Relaxed surfaces of Ca2TaLaO6 (P-1)

Miller indices refer to the conventional cell with roughly a = 5.7 Å, b = 5.9 Å, c = 8.2 Å, alpha = 90.1°, beta = 90.2°, gamma = 90.1°. A slab's termination, or an adsorbate's site, needn't be the most stable one. Unless it was free, the lattice is the bulk crystal's, which may come from another functional.

A (1-12) slab (16 Ca, 8 La, 48 O and 8 Ta atoms), relaxed in r2SCAN:
80
Lattice="8.1561 0 0 0.2926 11.5614 0 0 0 27.0658" pbc="T T F"
O 3.705 1.61 8.302
O 7.962 3.49 8.278
O 4.377 7.305 8.311
O 8.387 9.268 8.293
O 5.977 11.252 8.589
La 2.183 8.683 9.039
Ca 6.192 8.845 8.953
Ca 8.138 5.562 9.088
Ca 8.151 11.336 9.115
Ca 1.71 2.584 9.208
La 6.013 2.871 9.165
Ta 4.003 0.121 9.393
O 2.094 6.304 9.432
O 5.901 5.219 9.472
Ta 4.026 5.863 9.472
O 2.27 11.529 9.655
O 3.542 3.979 9.778
O 4.252 9.729 9.939
O 7.815 1.799 10.426
O 7.403 7.558 10.582
O 4.588 1.029 10.903
O 0.264 4.562 11.175
O 4.201 6.567 11.188
O 7.807 10.413 11.159
O 1.793 8.607 11.422
Ca 3.847 2.972 11.947
O 6.073 3.426 12.008
La 6.406 5.826 11.996
Ca 1.951 6.041 11.99
Ca 4.012 8.729 12.015
Ta 7.984 2.83 12.101
Ta 8.055 8.692 12.078
O 1.72 2.283 12.181
La 1.721 11.458 12.193
Ca 6.068 11.396 12.475
O 6.185 8.827 12.756
O 7.509 1.186 13.132
O 0.192 6.995 13.112
O 3.809 10.694 13.186
O 3.2 4.68 13.427
O 0.599 9.795 13.639
O 4.153 1.728 13.934
O 8.146 3.781 13.88
O 3.607 7.479 13.954
O 5.77 5.648 14.31
Ca 5.887 3.078 14.591
O 1.787 0.63 14.885
La 2.078 3.017 14.873
Ta 3.678 0.083 14.965
Ta 3.9 5.783 14.987
Ca 7.943 5.745 15.051
Ca 1.848 8.433 15.076
La 5.549 8.649 15.07
O 5.881 11.049 15.058
Ca 8.108 11.503 15.119
O 2.006 5.867 15.644
O 4.148 4.062 15.907
O 7.754 7.907 15.878
O 3.535 9.913 15.891
O 7.075 1.884 16.163
O 4.552 6.917 16.484
O 3.848 1.114 16.64
O 7.703 4.745 17.127
O 8.413 10.495 17.288
O 1.529 2.945 17.41
O 1.705 8.17 17.634
Ta 7.929 8.612 17.594
O 6.054 9.256 17.594
Ta 7.659 2.792 17.673
La 5.649 0.042 17.9
Ca 1.797 0.33 17.858
Ca 3.804 3.139 17.951
La 1.616 5.792 18.026
Ca 3.817 8.913 17.978
Ca 5.763 5.63 18.113
O 5.978 3.223 18.477
O 7.957 1.304 18.764
O 3.568 5.207 18.773
O 7.578 7.169 18.755
O 3.993 10.984 18.788

A (1-12) slab (16 Ca, 8 La, 48 O and 8 Ta atoms), relaxed in r2SCAN with the first 32 atoms held:
80
Lattice="8.1561 0 0 0.2926 11.5614 0 0 0 27.4089" pbc="T T F"
O 6.071 11.532 11.569
O 2.146 6.38 12.145
La 2.361 8.779 12.113
Ca 6.302 8.898 12.116
Ta 3.894 0.007 12.255
Ca 7.972 0.007 12.255
Ta 4.04 5.787 12.255
Ca 8.118 5.787 12.255
Ca 1.778 2.677 12.394
La 5.719 2.796 12.397
O 5.934 5.195 12.365
O 2.009 0.043 12.941
O 3.553 4.053 13.133
O 7.802 2.053 13.348
O 4.502 9.886 13.253
O 7.453 7.568 13.619
O 4.54 1.119 13.79
O 4.19 6.635 14.061
O 7.783 10.362 14.156
O 0.284 4.634 14.276
O 1.828 8.645 14.468
O 6.059 3.493 15.044
La 6.274 5.892 15.012
Ca 2.059 6.011 15.015
Ca 3.875 2.9 15.154
Ta 7.953 2.9 15.154
Ca 4.021 8.681 15.154
Ta 8.099 8.681 15.154
O 1.69 2.308 15.264
Ca 5.983 11.351 15.293
La 1.768 11.47 15.296
O 6.215 8.717 15.84
O 7.546 1.672 7.908
O 4.209 0.59 8.519
O 7.876 4.615 8.494
O 0.653 10.28 8.547
O 1.889 2.953 8.852
La 6.278 0.11 9.063
Ca 2.02 0.307 9.17
Ta 8.142 2.822 9.229
O 6.415 9.092 9.236
Ca 4.044 2.702 9.3
O 1.994 7.97 9.37
Ca 4.189 8.773 9.405
La 1.67 5.498 9.541
Ta 8.325 8.759 9.515
Ca 6.242 5.315 9.841
O 6.209 2.97 10.037
O 7.83 6.912 10.212
O 0.314 1.25 10.442
O 3.952 4.99 10.37
O 3.464 10.409 10.734
O 0.549 4.069 10.994
O 0.267 9.5 11.227
O 3.591 1.702 11.298
O 4.51 7.557 11.338
O 7.483 1.13 16.071
O 0.246 6.985 16.111
O 3.862 10.749 16.182
O 3.288 4.619 16.415
O 0.666 9.84 16.675
O 8.041 3.698 17.039
O 3.523 7.437 16.967
O 4.163 1.776 17.197
O 5.784 5.718 17.372
Ca 5.75 3.373 17.568
La 2.167 3.189 17.868
Ta 3.96 11.49 17.894
O 1.843 0.717 18.039
Ca 8.097 11.476 18.004
Ca 7.949 5.986 18.109
Ta 3.851 5.866 18.18
Ca 1.817 8.38 18.239
O 5.871 11.157 18.173
La 5.715 8.577 18.346
O 1.948 5.735 18.557
O 4.117 4.072 18.915
O 7.784 8.097 18.89
O 3.476 9.969 18.861
O 4.447 7.016 19.501

A (11-2) slab (16 Ca, 8 La, 48 O and 8 Ta atoms), relaxed in r2SCAN:
80
Lattice="8.1899 0 0 0.3023 11.5295 0 0 0 26.9177" pbc="T T F"
O 3.414 1.312 8.036
O 8.351 9.282 8.147
O 0.27 3.527 8.198
O 4.074 7.675 8.493
O 6.141 6.064 8.573
La 6.456 8.524 8.898
Ca 8.276 5.584 9.015
Ca 0.37 11.345 8.96
O 6.015 0.563 9.074
La 2.195 3.054 9.102
Ca 2.087 8.539 9.13
Ta 4.102 0.141 9.3
Ca 6.58 2.856 9.258
O 2.384 5.688 9.325
Ta 4.356 5.946 9.284
O 2.64 10.747 9.47
O 4.521 3.972 9.58
O 5.157 9.993 10.238
O 0.595 1.66 10.442
O 7.926 7.459 10.524
O 7.65 4.357 10.833
O 3.784 1.088 10.856
O 4.63 6.502 11.044
O 8.263 10.307 11.089
O 2.194 8.471 11.457
O 2.018 3.679 11.75
Ca 4.252 3.041 11.844
Ca 6.375 11.448 11.839
La 2.186 11.336 11.877
O 6.478 2.214 11.997
Ta 0.208 2.89 11.958
Ca 4.453 8.636 11.957
Ca 2.441 6.012 12.058
Ta 0.311 8.589 12.078
La 6.668 5.91 12.364
O 6.633 8.528 12.729
O 0.608 6.873 13.1
O 0.809 1.457 13.205
O 3.967 10.432 13.277
O 4.86 4.596 13.362
O 7.919 4.005 13.556
O 0.924 9.699 13.641
O 3.78 7.145 13.712
O 3.981 1.728 13.817
O 6.146 0.073 14.188
La 6.111 2.691 14.554
Ta 4.278 0.013 14.84
Ca 2.148 2.589 14.86
O 6.301 6.387 14.921
Ta 4.381 5.712 14.959
La 2.705 8.795 15.041
Ca 0.438 11.495 14.961
Ca 0.337 5.56 15.074
Ca 6.706 8.682 15.079
O 2.571 4.923 15.168
O 2.395 0.13 15.46
O 4.818 9.824 15.829
O 8.149 2.1 15.874
O 5.128 4.244 16.085
O 0.805 7.514 16.062
O 4.852 1.142 16.393
O 3.994 6.942 16.476
O 7.924 10.138 16.68
O 8.258 4.63 17.338
O 2.251 9.384 17.448
Ta 0.232 2.655 17.633
O 2.204 2.914 17.592
Ta 0.487 8.46 17.618
Ca 6.199 5.745 17.66
Ca 2.501 0.062 17.788
La 2.394 5.548 17.815
O 6.763 8.038 17.844
Ca 4.503 3.018 17.903
La 6.323 0.078 18.02
Ca 4.521 8.786 17.957
O 6.638 2.537 18.345
O 0.514 0.926 18.424
O 4.319 5.074 18.72
O 4.73 10.849 18.771
O 1.174 7.289 18.882

A (112) slab (16 Ca, 8 La, 48 O and 8 Ta atoms), relaxed in r2SCAN:
80
Lattice="8.1899 0 0 -0.3561 11.5815 0 0 0 27.1892" pbc="T T F"
O 0.646 1.611 8.025
O 4.175 0.638 8.322
O 0.369 4.714 8.383
O 7.731 10.388 8.529
O 6.421 2.941 8.841
Ca 1.704 11.546 8.834
La 6.324 0.439 8.932
O 6.367 7.928 9.008
Ca 4.174 2.794 9.151
Ta 0.174 2.955 9.193
O 1.792 8.942 9.167
Ca 4.182 8.806 9.268
Ta -0.167 8.795 9.479
La 2.059 5.614 9.646
Ca 6.662 5.635 9.564
O 2.066 3.21 9.937
O 4.444 5.099 10.199
O 0.383 7.005 10.357
O 7.889 1.463 10.546
O 4.865 10.421 10.601
O 4.759 1.667 11.004
O 7.84 4.181 10.963
O 3.749 7.592 11.072
O 7.832 9.486 11.209
O 2.209 11.256 11.263
Ta 4.398 0.035 11.994
Ca 0.375 0.026 12.083
O 2.322 5.333 12.056
Ta 4.278 5.858 12.073
La 1.989 8.828 12.057
La 6.614 2.696 12.202
Ca 2.427 2.963 12.238
O 6.101 6.503 12.201
Ca 5.796 8.87 12.223
Ca 0.092 5.905 12.351
O 6.249 0.151 12.78
O 4.697 4.162 12.939
O 3.705 9.986 13.18
O 3.625 1.207 13.438
O 0.592 2.012 13.386
O 3.916 6.811 13.803
O 0.883 7.616 13.751
O 0.447 10.419 14.009
O 8.001 4.661 14.25
O 6.449 8.672 14.409
Ca 4.416 2.918 14.838
O 6.597 2.32 14.989
Ca 2.081 5.861 14.951
La 6.084 6.127 14.987
Ca 6.546 11.534 14.966
Ta 0.23 2.965 15.116
O 2.186 3.49 15.133
Ca 4.133 8.797 15.106
La 2.162 11.576 15.132
Ta 0.11 8.789 15.196
O 1.943 9.149 15.926
O 4.509 10.919 15.981
O 0.759 1.231 16.117
O 4.857 4.643 16.226
O 7.939 7.156 16.185
O 4.809 7.36 16.643
O 7.477 9.983 16.589
O 4.125 1.818 16.832
O 0.064 3.724 16.991
O 2.442 5.613 17.252
La 2.449 3.209 17.543
Ca 6.036 3.188 17.625
Ta 4.675 0.028 17.71
Ca 0.326 0.017 17.922
Ta 4.334 5.868 17.997
Ca 0.334 6.029 18.038
O 2.36 11.463 18.022
O 6.331 0.895 18.181
O 6.277 5.882 18.349
La 6.374 8.384 18.257
Ca 2.448 8.858 18.355
O 4.611 10.016 18.66
O 4.139 4.109 18.806
O 0.333 8.185 18.867
O 3.862 7.212 19.164

A (01-1) slab (24 Ca, 12 La, 72 O and 12 Ta atoms), relaxed in r2SCAN:
120
Lattice="11.3227 0 0 -5.6291 10.0665 0 0 0 30.0317" pbc="T T F"
Ca 5.14 9.596 8.159
O 4.554 3.667 8.562
O -0.986 3.984 8.695
O 4.061 7.58 8.719
O -2.486 7.092 8.835
Ca 3.333 5.469 9.027
Ca 2.849 2.038 9.087
Ca 8.535 2.358 9.097
La 6.489 6.357 9.195
O 0.483 1.554 9.281
La -0.288 6.487 9.297
O 1.123 8.492 9.255
O -2.001 9.951 9.303
O 6.426 1.731 9.432
O -4.626 8.75 9.369
O 9.238 0.082 9.482
O 1.73 4.07 9.578
O 7.324 4.273 9.646
Ta 0.003 3.289 10.139
Ta 5.618 3.321 10.164
Ta 2.833 8.425 10.177
Ta -2.841 8.522 10.178
O 4.895 5.163 10.752
O 2.145 6.638 10.804
La 5.57 0.087 10.857
O 4.114 2.311 10.936
O 9.734 2.486 11.005
O -0.448 5.056 11.13
O -1.147 7.94 11.073
O 7.483 6.86 11.194
La -0.045 0.17 11.333
O 4.352 8.275 11.514
Ca 8.526 4.747 11.712
O 2.041 9.505 11.666
O -3.388 9.62 11.72
Ca 2.577 4.562 11.801
O 1.049 2.648 11.886
O 6.616 2.965 11.93
Ca 5.564 6.621 12.503
Ca 8.342 1.556 12.58
Ca 0.168 6.765 12.578
Ca 2.946 1.529 12.755
O 4.774 0.287 13.264
O 10.241 0.566 13.446
Ca -2.791 8.371 13.634
Ca 3.044 8.531 13.603
O 8.969 3.512 13.715
O 3.513 3.606 13.681
O 1.25 5.193 13.818
O -1.766 6.254 13.917
O 6.82 5.325 14.011
O 6.251 8.319 14.038
La 0.016 3.075 14.083
La 5.8 3.123 14.129
O 3.863 6.355 14.094
O 0.818 8.268 14.26
O 1.535 0.924 14.394
O 7.207 1.008 14.482
Ta 2.826 4.928 15.016
Ta 8.488 4.928 15.016
Ta 0.012 9.962 15.016
Ta 5.673 9.962 15.016
O -1.554 8.849 15.549
O 4.118 8.933 15.637
O 4.834 1.589 15.772
O 1.79 3.501 15.938
La -0.147 6.734 15.902
La 5.637 6.782 15.949
O -0.599 1.538 15.994
O -1.167 4.532 16.021
O 7.418 3.603 16.114
O 4.403 4.664 16.214
O -3.317 6.345 16.317
Ca 2.608 1.326 16.429
Ca 8.444 1.486 16.398
O 2.139 6.251 16.351
O -4.589 9.291 16.585
O 0.879 9.57 16.768
Ca 2.707 8.328 17.277
Ca 5.484 3.092 17.453
Ca 0.089 3.236 17.529
Ca -2.69 8.301 17.452
O -0.964 6.892 18.102
O 4.603 7.209 18.146
Ca 3.075 5.295 18.231
O 9.04 0.237 18.311
Ca 8.45 5.11 18.32
O 3.612 0.352 18.365
O 1.301 1.582 18.518
La 5.697 9.687 18.699
O 9.492 2.997 18.838
O 6.1 4.8 18.902
O 6.799 1.917 18.959
O -4.081 7.371 19.027
O 1.539 7.546 19.096
O 3.508 3.219 19.227
La 0.083 9.77 19.175
O 0.758 4.694 19.279
Ta 8.493 1.335 19.853
Ta 2.819 1.432 19.854
Ta 0.035 6.536 19.868
Ta 5.65 6.568 19.893
O -1.671 5.584 20.386
O 3.923 5.787 20.453
O -0.774 8.125 20.6
O -3.585 9.775 20.55
O 10.279 1.107 20.663
La 5.94 3.37 20.734
O 2.024 9.972 20.728
O 4.53 1.365 20.776
La -0.837 3.5 20.837
O 5.169 8.303 20.751
Ca -2.882 7.499 20.935
Ca 2.803 7.819 20.944
Ca 2.32 4.388 21.005
O 8.139 2.765 21.196
O 1.592 2.277 21.313
O 6.638 5.872 21.337
O 1.099 6.19 21.469
Ca 0.513 0.261 21.872

A (1-10) slab (12 Ca, 6 La, 36 O and 6 Ta atoms), relaxed in r2SCAN:
60
Lattice="8.1561 0 0 -0.0379 8.1925 0 0 0 28.3104" pbc="T T F"
O 3.736 7.488 7.905
O 3.589 4.663 8.167
La 5.424 6.265 8.171
Ca 2.051 6.273 8.662
O 7.897 6.373 9.125
O 6.162 0.141 9.445
O 5.759 3.865 9.728
O 3.23 2.277 9.923
Ca 3.967 0.208 9.963
Ca 7.923 4.044 10.005
Ta 3.865 4.064 9.952
Ta 7.792 8.043 10.265
O 4.252 6.096 10.355
O 1.624 7.827 10.441
O 1.899 4.606 10.47
O 8.065 1.756 10.691
La 2.058 2.052 11.935
Ca 5.961 2.326 11.905
O 7.384 7.386 11.945
O 4.171 3.785 11.99
O 7.452 4.452 12.22
Ca 5.542 5.864 12.207
O 4.27 0.692 12.336
La 1.649 6.117 12.269
O 1.86 0.251 13.53
O 3.648 6.335 13.501
O 1.538 3.651 13.687
O 7.165 2.243 13.916
Ta 3.747 0.025 14.155
Ca 7.825 0.025 14.155
Ca 3.728 4.122 14.155
Ta 7.807 4.122 14.155
O 0.292 6.001 14.395
O 5.919 4.592 14.623
O 3.809 1.908 14.809
O 5.597 7.992 14.78
La 5.808 2.127 16.041
O 3.187 7.551 15.975
Ca 1.915 2.38 16.103
O 0.005 3.791 16.09
O 3.286 4.458 16.321
O 0.073 0.857 16.365
Ca 1.496 5.917 16.405
La 5.399 6.192 16.376
O 7.548 6.487 17.619
O 5.558 3.637 17.84
O 5.833 0.416 17.869
Ta 7.821 0.2 18.045
O 3.205 2.148 17.955
Ca 7.69 4.2 18.305
Ca 3.49 8.035 18.347
Ta 3.592 4.179 18.359
O 4.227 5.967 18.387
O 1.698 4.378 18.583
O 1.295 8.102 18.866
O 7.716 1.87 19.186
Ca 5.406 1.971 19.648
La 2.033 1.978 20.14
O 3.868 3.58 20.143
O 3.721 0.756 20.405
